Relaxed structures: F-43m ZnSe(110) on Cc Ga2Se3(010)

2 cells of ZnSe(110) on 1 of Ga2Se3(010), with [1-12] along [001]; the film is strained by −2.6% and −4.0% in the plane and +2.8% along its normal. The learned potential PET-MAD placed the film on the substrate, for up to three pairs of terminations. DFT then relaxed up to 6 Å on each side of the interface, with the rest of the substrate held and the rest of the film rigid, and the same atoms of each slab alone.

The interface (16 Ga, 44 Se and 20 Zn atoms), relaxed in r2SCAN+rVV10:
80
Lattice="6.6577 0 0 -2.1419 6.3271 0 0 0 56" pbc="T T F"
Se 2.2 5.337 6.929
Se 0.116 2.292 7.082
Ga 6.29 0.073 7.537
Se 3.291 2.235 8.914
Ga 5.602 2.98 9.018
Ga 1.281 6.078 8.998
Se -1.085 5.409 9.203
Ga 2.27 3.164 10.941
Se 0.042 2.112 11.031
Se 2.345 5.493 11.013
Se 3.365 2.11 12.874
Ga 5.58 3.166 12.939
Se -0.95 5.497 12.895
Se 2.21 5.426 14.756
Ga 4.553 6.135 14.832
Ga 2.296 2.971 14.903
Se -0.048 2.263 14.979
Ga 3.322 0.002 16.797
Se 3.45 2.333 16.841
Se -1.035 5.274 16.861
Se 0.121 2.333 18.727
Se 2.294 5.274 18.707
Ga 6.651 0.002 18.771
Se 3.281 2.263 20.589
Ga 5.624 2.971 20.664
Ga 1.225 6.135 20.736
Se -1.119 5.426 20.811
Ga 2.251 3.166 22.629
Se 0.036 2.11 22.693
Se 2.379 5.497 22.673
Se -0.967 5.503 24.528
Se 3.364 2.119 24.557
Ga -1.07 3.179 24.598
Se 2.23 5.443 26.431
Ga 2.251 3.008 26.547
Ga -2.055 6.116 26.515
Se -0.056 2.254 26.631
Se 3.493 2.272 28.457
Se -1.051 5.239 28.507
Ga 1.134 6.202 28.49
Se -0.139 2.337 30.295
Zn 2.135 2.934 30.45
Se 2.265 5.403 30.457
Zn -2.099 6.324 30.473
Zn 5.649 2.967 32.42
Se 3.314 2.28 32.469
Se -1.117 5.398 32.485
Zn 1.134 6.211 32.511
Se -0.036 2.26 34.529
Zn 2.245 3.011 34.524
Se 2.224 5.421 34.526
Zn 4.507 6.186 34.531
Se 3.295 2.257 36.579
Zn 5.57 3.02 36.579
Se -1.105 5.421 36.579
Zn 1.17 6.183 36.579
Se -0.034 2.257 38.631
Zn 2.241 3.02 38.631
Se 2.224 5.421 38.631
Zn 4.499 6.183 38.631
Se 3.295 2.257 40.683
Zn 5.57 3.02 40.683
Se -1.105 5.421 40.683
Zn 1.17 6.183 40.683
Se -0.034 2.257 42.734
Zn 2.241 3.02 42.735
Se 2.224 5.421 42.734
Zn 4.499 6.183 42.735
Se 3.274 2.27 44.809
Zn 5.554 3.028 44.75
Se -1.126 5.434 44.809
Zn 1.155 6.191 44.75
Se -0.033 2.254 46.79
Se 2.225 5.418 46.79
Zn 2.257 3.004 46.933
Zn 4.515 6.168 46.933
Zn 2.972 0.102 48.416
Zn 5.23 3.266 48.416
Se 3.17 2.347 49.082
Se -1.229 5.511 49.082

The strained slab of F-43m ZnSe(110) alone (20 Se and 20 Zn atoms), relaxed in r2SCAN+rVV10:
40
Lattice="6.6577 0 0 -2.1419 6.3271 0 0 0 32" pbc="T T F"
Se -0.157 2.346 6.574
Se 2.101 5.51 6.572
Zn 6.301 0.101 7.24
Zn 1.901 3.265 7.24
Zn 5.588 3.002 8.723
Zn 1.187 6.166 8.723
Se 3.298 2.252 8.867
Se -1.103 5.415 8.868
Se -0.058 2.268 10.85
Se 2.2 5.432 10.849
Zn 2.226 3.025 10.906
Zn 4.483 6.189 10.906
Se 3.292 2.252 12.926
Zn 5.567 3.014 12.926
Se -1.108 5.415 12.926
Zn 1.167 6.177 12.926
Se -0.037 2.252 14.977
Zn 2.238 3.014 14.978
Se 2.221 5.415 14.977
Zn 4.496 6.177 14.978
Se 3.292 2.252 17.029
Zn 5.567 3.014 17.029
Se -1.108 5.415 17.029
Zn 1.167 6.177 17.029
Se -0.037 2.252 19.081
Zn 2.238 3.014 19.081
Se 2.221 5.415 19.081
Zn 4.496 6.177 19.081
Zn 5.551 3.022 21.097
Zn 1.152 6.186 21.097
Se 3.271 2.265 21.156
Se -1.129 5.428 21.156
Se -0.036 2.248 23.137
Se 2.222 5.412 23.137
Zn 2.254 2.999 23.28
Zn 4.512 6.162 23.28
Zn 2.969 0.097 24.763
Zn 5.227 3.26 24.763
Se 3.167 2.342 25.428
Se -1.232 5.505 25.428
